Relaxed surfaces of SiCu5 (R32)

Miller indices refer to the conventional cell with roughly a = 4.4 Å, c = 12.4 Å. A slab's termination, or an adsorbate's site, needn't be the most stable one. Unless it was free, the lattice is the bulk crystal's, which may come from another functional.

A (0001) slab (15 Cu and 3 Si atoms), relaxed in RPBE with the first 9 atoms held:
18
Lattice="4.5051 0 0 -2.2525 3.9015 0 0 0 24.698" pbc="T T F"
Cu 0 0 5.767
Cu 0 2.601 5.779
Si 2.253 1.301 5.885
Cu 3.016 0.018 7.942
Cu 0.76 1.28 7.942
Cu 2.981 2.603 7.942
Cu 0 2.601 10.038
Si 0 0 10.051
Cu 2.253 1.301 10.064
Cu 0.722 1.302 12.162
Cu -1.485 2.625 12.162
Cu 0.764 3.875 12.162
Si 0 2.601 14.249
Cu 0 0 14.304
Cu 2.253 1.301 14.268
Cu 0.746 1.322 16.403
Cu -1.48 2.595 16.403
Cu 0.735 3.886 16.403

A (0001) slab with H added as an adsorbate (45 Cu, 1 H and 9 Si atoms), relaxed in RPBE with the first 27 atoms held:
55
Lattice="0 7.8031 0 -6.7576 3.9015 0 0 0 24.698" pbc="T T F"
Cu 0 0 5.767
Cu -4.505 2.601 5.779
Cu 0 2.601 5.779
Cu -2.253 3.902 5.767
Cu -2.253 6.503 5.779
Cu -4.505 7.803 5.767
Si -2.253 1.301 5.885
Si -4.505 5.202 5.885
Si 0 5.202 5.885
Cu -1.524 2.603 7.942
Cu -3.742 3.92 7.942
Cu -5.997 5.182 7.942
Cu -1.492 5.182 7.942
Cu -3.776 6.504 7.942
Cu -5.994 7.821 7.942
Cu -1.489 7.821 7.942
Cu -3.745 9.083 7.942
Cu -6.029 10.406 7.942
Cu -4.505 2.601 10.038
Cu 0 2.601 10.038
Cu -2.253 6.503 10.038
Si 0 0 10.051
Cu -2.253 1.301 10.064
Si -2.253 3.902 10.051
Cu -4.505 5.202 10.064
Cu 0 5.202 10.064
Si -4.505 7.803 10.051
Cu -3.734 3.879 12.146
Cu -3.784 9.097 12.146
Cu -5.998 10.433 12.146
Cu -1.488 2.626 12.166
Cu -6.036 5.202 12.166
Cu -1.527 5.203 12.173
Cu -3.741 6.524 12.173
Cu -5.992 7.778 12.166
Cu -1.49 7.781 12.173
Si -4.505 2.601 14.172
Si 0 2.601 14.217
Si -2.253 6.503 14.214
Cu -2.269 3.901 14.315
Cu -4.503 5.18 14.275
Cu -4.498 7.818 14.315
Cu -6.739 9.116 14.275
Cu -2.272 9.113 14.275
Cu -6.749 11.691 14.315
Cu -1.46 2.595 16.376
Cu -3.767 3.885 16.441
Cu -6.022 5.241 16.376
Cu -1.506 5.23 16.371
Cu -3.728 6.493 16.371
Cu -6.032 7.77 16.376
Cu -1.524 7.785 16.371
Cu -3.762 9.123 16.441
Cu -5.986 10.402 16.441
H -4.505 2.601 17.366

A (0001) slab with H added as an adsorbate (45 Cu, 1 H and 9 Si atoms), relaxed in RPBE with the first 27 atoms held:
55
Lattice="0 7.8031 0 -6.7576 3.9015 0 0 0 24.698" pbc="T T F"
Cu 0 0 5.767
Cu -4.505 2.601 5.779
Cu 0 2.601 5.779
Cu -2.253 3.902 5.767
Cu -2.253 6.503 5.779
Cu -4.505 7.803 5.767
Si -2.253 1.301 5.885
Si -4.505 5.202 5.885
Si 0 5.202 5.885
Cu -1.524 2.603 7.942
Cu -3.742 3.92 7.942
Cu -5.997 5.182 7.942
Cu -1.492 5.182 7.942
Cu -3.776 6.504 7.942
Cu -5.994 7.821 7.942
Cu -1.489 7.821 7.942
Cu -3.745 9.083 7.942
Cu -6.029 10.406 7.942
Cu -4.505 2.601 10.038
Cu 0 2.601 10.038
Cu -2.253 6.503 10.038
Si 0 0 10.051
Cu -2.253 1.301 10.064
Si -2.253 3.902 10.051
Cu -4.505 5.202 10.064
Cu 0 5.202 10.064
Si -4.505 7.803 10.051
Cu -1.487 2.638 12.149
Cu -3.779 9.105 12.149
Cu -5.989 10.433 12.148
Cu -3.738 3.88 12.174
Cu -6.026 5.205 12.154
Cu -1.53 5.208 12.17
Cu -3.731 6.523 12.175
Cu -5.988 7.775 12.152
Cu -1.483 7.782 12.156
Cu -2.248 1.306 14.24
Si -4.499 2.609 14.223
Si 0 2.597 14.222
Cu -6.748 9.102 14.234
Cu -6.748 3.9 14.283
Cu -2.232 3.893 14.323
Cu -4.52 5.212 14.286
Si -2.224 6.532 14.288
Cu -4.495 7.803 14.28
Cu -1.48 2.613 16.434
Cu -3.763 3.891 16.378
Cu -5.994 5.227 16.434
Cu -1.498 5.234 16.388
Cu -3.718 6.501 16.393
Cu -6.006 7.805 16.357
Cu -1.502 7.807 16.433
Cu -3.773 9.129 16.359
Cu -5.969 10.382 16.362
H -0.735 1.31 17.321

A (0001) slab with H added as an adsorbate (45 Cu, 1 H and 9 Si atoms), relaxed in RPBE with the first 27 atoms held:
55
Lattice="0 7.8031 0 -6.7576 3.9015 0 0 0 24.698" pbc="T T F"
Cu 0 0 5.767
Cu -4.505 2.601 5.779
Cu 0 2.601 5.779
Cu -2.253 3.902 5.767
Cu -2.253 6.503 5.779
Cu -4.505 7.803 5.767
Si -2.253 1.301 5.885
Si -4.505 5.202 5.885
Si 0 5.202 5.885
Cu -1.524 2.603 7.942
Cu -3.742 3.92 7.942
Cu -5.997 5.182 7.942
Cu -1.492 5.182 7.942
Cu -3.776 6.504 7.942
Cu -5.994 7.821 7.942
Cu -1.489 7.821 7.942
Cu -3.745 9.083 7.942
Cu -6.029 10.406 7.942
Cu -4.505 2.601 10.038
Cu 0 2.601 10.038
Cu -2.253 6.503 10.038
Si 0 0 10.051
Cu -2.253 1.301 10.064
Si -2.253 3.902 10.051
Cu -4.505 5.202 10.064
Cu 0 5.202 10.064
Si -4.505 7.803 10.051
Cu -1.491 2.64 12.147
Cu -1.473 7.774 12.147
Cu -3.793 9.093 12.147
Cu -3.737 3.87 12.157
Cu -6.042 5.203 12.157
Cu -1.536 5.208 12.168
Cu -3.736 6.533 12.157
Cu -5.995 7.771 12.168
Cu -5.985 10.431 12.168
Cu -2.253 1.301 14.203
Cu -4.505 5.202 14.223
Cu 0 5.202 14.234
Si -0.02 2.594 14.261
Cu -2.245 3.895 14.31
Si -2.249 6.523 14.261
Cu -4.504 7.813 14.31
Cu -0.009 7.799 14.31
Si -4.489 10.391 14.261
Cu -1.489 2.596 16.432
Cu -3.788 3.906 16.371
Cu -5.986 5.229 16.371
Cu -1.499 5.232 16.381
Cu -3.741 6.471 16.371
Cu -6.034 7.79 16.381
Cu -1.512 7.795 16.432
Cu -3.756 9.117 16.432
Cu -5.982 10.387 16.381
H -2.253 1.301 17.323

A (11-20) slab (20 Cu and 4 Si atoms), relaxed in RPBE with the first 12 atoms held:
24
Lattice="4.9555 0 0 0.8599 6.6418 0 0 0 21.658" pbc="T T F"
Cu 3.633 2.225 5.892
Cu 2.182 4.417 5.892
Si 0 0 5.982
Cu 2.478 0 6.415
Cu 1.147 2.18 6.508
Cu 4.669 4.461 6.508
Cu 4.262 1.1 8.073
Si 2.908 3.321 8.073
Cu 1.554 5.542 8.073
Cu 1.787 1.121 8.833
Cu 0.43 3.321 8.804
Cu 4.029 5.521 8.833
Si 0 0 10.325
Cu 3.599 2.225 10.34
Cu 2.217 4.417 10.34
Cu 2.478 0 11.045
Cu 1.107 2.188 11.052
Cu 4.708 4.454 11.052
Cu 4.278 1.083 12.633
Si 2.908 3.321 12.619
Cu 1.537 5.559 12.633
Cu 0.43 3.321 13.213
Cu 1.846 1.149 13.253
Cu 3.969 5.493 13.253

A (11-20) slab (20 Cu and 4 Si atoms), relaxed in RPBE with the first 12 atoms held:
24
Lattice="4.9555 0 0 0.8599 6.6418 0 0 0 21.658" pbc="T T F"
Cu 1.847 1.145 5.887
Cu 0.43 3.321 5.917
Cu 3.968 5.497 5.887
Cu 4.278 1.086 6.523
Si 2.908 3.321 6.532
Cu 1.537 5.556 6.523
Cu 2.478 0 8.101
Cu 1.121 2.2 8.073
Cu 4.694 4.442 8.073
Si 0 0 8.833
Cu 3.601 2.221 8.833
Cu 2.214 4.421 8.833
Cu 1.78 1.131 10.342
Cu 4.035 5.511 10.342
Cu 0.43 3.321 10.385
Cu 4.248 1.092 11.015
Cu 1.568 5.549 11.015
Si 2.908 3.321 11.1
Cu 2.478 0 12.721
Cu 1.139 2.175 12.658
Cu 4.677 4.467 12.658
Si 0 0 13.132
Cu 3.633 2.218 13.229
Cu 2.182 4.424 13.229

A (11-20) slab with H added as an adsorbate (40 Cu, 1 H and 8 Si atoms), relaxed in RPBE with the first 24 atoms held:
49
Lattice="-4.0956 6.6418 0 -5.8154 -6.6418 0 0 0 21.658" pbc="T T F"
Cu -7.138 -4.417 5.892
Cu -3.633 -2.225 5.892
Cu -6.278 2.225 5.892
Cu -2.773 4.417 5.892
Si -4.956 0 5.982
Si 0 0 5.982
Cu -7.433 0 6.415
Cu -2.478 0 6.415
Cu -4.669 -4.461 6.508
Cu -6.102 -2.18 6.508
Cu -3.809 2.18 6.508
Cu -5.242 4.461 6.508
Si -2.908 -3.321 8.073
Cu -9.217 -1.1 8.073
Cu -4.262 -1.1 8.073
Cu -5.649 1.1 8.073
Cu -0.694 1.1 8.073
Si -2.048 3.321 8.073
Cu -5.385 -3.321 8.804
Cu -6.742 -1.121 8.833
Cu -1.787 -1.121 8.833
Cu -8.124 1.121 8.833
Cu -3.169 1.121 8.833
Cu -4.526 3.321 8.804
Cu -3.591 -2.236 10.336
Si -4.953 0.008 10.302
Si -0.007 0.01 10.324
Cu -2.728 4.403 10.321
Cu -7.166 -4.439 10.38
Cu -6.305 2.232 10.355
Cu -6.055 -2.184 11.042
Cu -7.412 0.005 11.046
Cu -2.486 -0.01 11.006
Cu -4.714 -4.466 11.065
Cu -3.836 2.173 11.073
Cu -5.187 4.475 11.069
Si -7.857 -3.265 12.595
Si -2.878 -3.281 12.635
Cu -9.188 -1.079 12.612
Cu -4.28 -1.069 12.591
Cu -6.465 -5.551 12.687
Cu -5.598 1.106 12.652
Cu -5.36 -3.291 13.204
Cu -4.493 3.33 13.218
Cu -1.841 -1.152 13.29
Cu -6.772 -1.116 13.264
Cu -8.017 1.177 13.253
Cu -3.081 1.171 13.302
H -1.65 0.413 13.969

A (11-20) slab with H added as an adsorbate (40 Cu, 1 H and 8 Si atoms), relaxed in RPBE with the first 24 atoms held:
49
Lattice="-4.0956 6.6418 0 -5.8154 -6.6418 0 0 0 21.658" pbc="T T F"
Cu -7.138 -4.417 5.892
Cu -3.633 -2.225 5.892
Cu -6.278 2.225 5.892
Cu -2.773 4.417 5.892
Si -4.956 0 5.982
Si 0 0 5.982
Cu -7.433 0 6.415
Cu -2.478 0 6.415
Cu -4.669 -4.461 6.508
Cu -6.102 -2.18 6.508
Cu -3.809 2.18 6.508
Cu -5.242 4.461 6.508
Si -2.908 -3.321 8.073
Cu -9.217 -1.1 8.073
Cu -4.262 -1.1 8.073
Cu -5.649 1.1 8.073
Cu -0.694 1.1 8.073
Si -2.048 3.321 8.073
Cu -5.385 -3.321 8.804
Cu -6.742 -1.121 8.833
Cu -1.787 -1.121 8.833
Cu -8.124 1.121 8.833
Cu -3.169 1.121 8.833
Cu -4.526 3.321 8.804
Si -5.814 -6.636 10.31
Cu -3.59 -2.23 10.333
Si -4.962 0.006 10.303
Cu -6.317 2.225 10.344
Cu -7.166 -4.419 10.376
Cu -2.738 4.419 10.378
Cu -6.041 -2.17 11.04
Cu -2.47 0.002 11.035
Cu -3.853 2.186 11.035
Cu -4.712 -4.452 11.064
Cu -7.456 -0.003 11.055
Cu -5.195 4.462 11.05
Si -7.851 -3.309 12.627
Si -2.901 -3.265 12.644
Cu -4.245 -1.075 12.624
Cu -5.618 1.072 12.608
Cu -6.482 -5.532 12.692
Cu -9.216 -1.074 12.708
Cu -5.369 -3.285 13.205
Cu -6.77 -1.131 13.247
Cu -3.126 1.164 13.239
Cu -4.53 3.299 13.198
Cu -1.832 -1.134 13.286
Cu -8.005 1.199 13.254
H -0.426 -0.236 13.788

A (11-20) slab with H added as an adsorbate (40 Cu, 1 H and 8 Si atoms), relaxed in RPBE with the first 24 atoms held:
49
Lattice="-4.0956 6.6418 0 -5.8154 -6.6418 0 0 0 21.658" pbc="T T F"
Cu -5.385 -3.321 5.917
Cu -6.803 -1.145 5.887
Cu -1.847 -1.145 5.887
Cu -8.064 1.145 5.887
Cu -3.108 1.145 5.887
Cu -4.526 3.321 5.917
Si -2.908 -3.321 6.532
Cu -9.234 -1.086 6.523
Cu -4.278 -1.086 6.523
Cu -5.633 1.086 6.523
Cu -0.677 1.086 6.523
Si -2.048 3.321 6.532
Cu -4.694 -4.442 8.073
Cu -6.077 -2.2 8.073
Cu -7.433 0 8.101
Cu -2.478 0 8.101
Cu -3.834 2.2 8.073
Cu -5.217 4.442 8.073
Cu -7.17 -4.421 8.833
Cu -3.601 -2.221 8.833
Si -4.956 0 8.833
Si 0 0 8.833
Cu -6.31 2.221 8.833
Cu -2.741 4.421 8.833
Cu -6.739 -1.13 10.33
Cu -1.781 -1.113 10.331
Cu -3.192 1.113 10.35
Cu -5.389 -3.335 10.421
Cu -8.143 1.142 10.373
Cu -4.52 3.311 10.374
Cu -9.215 -1.1 10.989
Cu -4.258 -1.127 11.043
Cu -5.691 1.093 11.039
Cu -0.722 1.095 11.029
Si -6.99 3.324 11
Si -2.079 3.306 11.09
Cu -6.189 -2.219 12.643
Cu -5.318 4.415 12.604
Cu -7.497 -0.06 12.7
Cu -2.561 -0.053 12.73
Cu -3.922 2.13 12.671
Cu -4.78 -4.539 12.769
Si -5.04 -0.055 13.128
Si -0.109 -0.09 13.104
Cu -1.448 2.172 13.217
Cu -2.876 4.382 13.212
Cu -3.736 -2.27 13.273
Cu -6.372 2.168 13.263
H -3.725 -3.841 14.01
